Relaxed structures: CsMgF3

The crystal structure of CsMgF3 was changed from Pm-3m to I4/mcm or P4/mbm. The composition was held, and the atoms and the lattice relaxed within each structure's symmetry.

CsMgF3 (Pm-3m), started as Pm-3m, relaxed in LDA (VASP):
{"group": "Pm-3m", "cell": {"a": 4.103}, "sites": [["Cs", "1a", 0, 0, 0], ["F", "3c", 0, 0.5, 0.5], ["Mg", "1b", 0.5, 0.5, 0.5]]}

CsMgF3 (Pm-3m), started as Pm-3m, relaxed in r2SCAN+D3(BJ)-ATM (our DFT code):
{"group": "Pm-3m", "cell": {"a": 4.181}, "sites": [["Cs", "1a", 0, 0, 0], ["F", "3c", 0, 0.5, 0.5], ["Mg", "1b", 0.5, 0.5, 0.5]]}
